Relaxed crystal structures

CsZnCl3 (Immm), relaxed in r2SCAN:
{"group": "Immm", "cell": {"a": 7.373, "b": 9.119, "c": 9.603}, "sites": [["Cs", "4h", 0.5, 0.2425, 0], ["Zn", "4i", 0, 0, 0.1594], ["Cl", "4g", 0, 0.1934, 0], ["Cl", "8m", 0.2565, 0, 0.2775]]}

Hg3ZnS2Cl4 (P63mc), relaxed in r2SCAN:
{"group": "P6_3mc", "cell": {"a": 7.319, "c": 11.086}, "sites": [["Hg", "6c", 0.5035, 0.4965, 0.3], ["Zn", "2a", 0, 0, 0.1296], ["S", "2b", "1/3", "2/3", 0.2103], ["S", "2b", "1/3", "2/3", 0.9067], ["Cl", "6c", 0.8254, 0.1746, 0.0884], ["Cl", "2a", 0, 0, 0.3372]]}

Hg3ZnSe2Cl4 (Cmc21), relaxed in r2SCAN:
{"group": "Cmc2_1", "cell": {"a": 7.402, "b": 13.155, "c": 11.521}, "sites": [["Hg", "4a", 0, 0.5208, 0.3], ["Hg", "8b", 0.2495, 0.2746, 0.2635], ["Zn", "4a", 0, 0.0144, 0.0568], ["Se", "4a", 0, 0.3709, 0.1657], ["Se", "4a", 0, 0.3028, 0.8797], ["Cl", "4a", 0, 0.8416, 0.0656], ["Cl", "8b", 0.2591, 0.073, -0.0242], ["Cl", "4a", 0, 0.0824, 0.2411]]}

CsZnI3 (P-1), relaxed in r2SCAN:
{"group": "P-1", "cell": {"a": 8.05, "b": 7.883, "c": 8.485, "alpha": 86.86, "beta": 76.75, "gamma": 63.82}, "sites": [["Cs", "2i", -0.025, 0.2538, 0.2786], ["Zn", "2i", 0.3436, 0.6443, 0.1672], ["I", "2i", 0.0176, 0.2505, 0.7884], ["I", "2i", 0.4272, 0.7879, 0.3817], ["I", "2i", 0.4781, 0.7334, 0.8695]]}

Pb4ZnO5 (I-4), relaxed in r2SCAN:
{"group": "I-4", "cell": {"a": 8.691, "c": 4.964}, "sites": [["Pb", "8g", 0.1811, 0.3764, 0.0079], ["Zn", "2a", 0, 0, 0], ["O", "8g", 0.0256, 0.1904, 0.2141], ["O", "2c", 0, 0.5, 0.25]]}
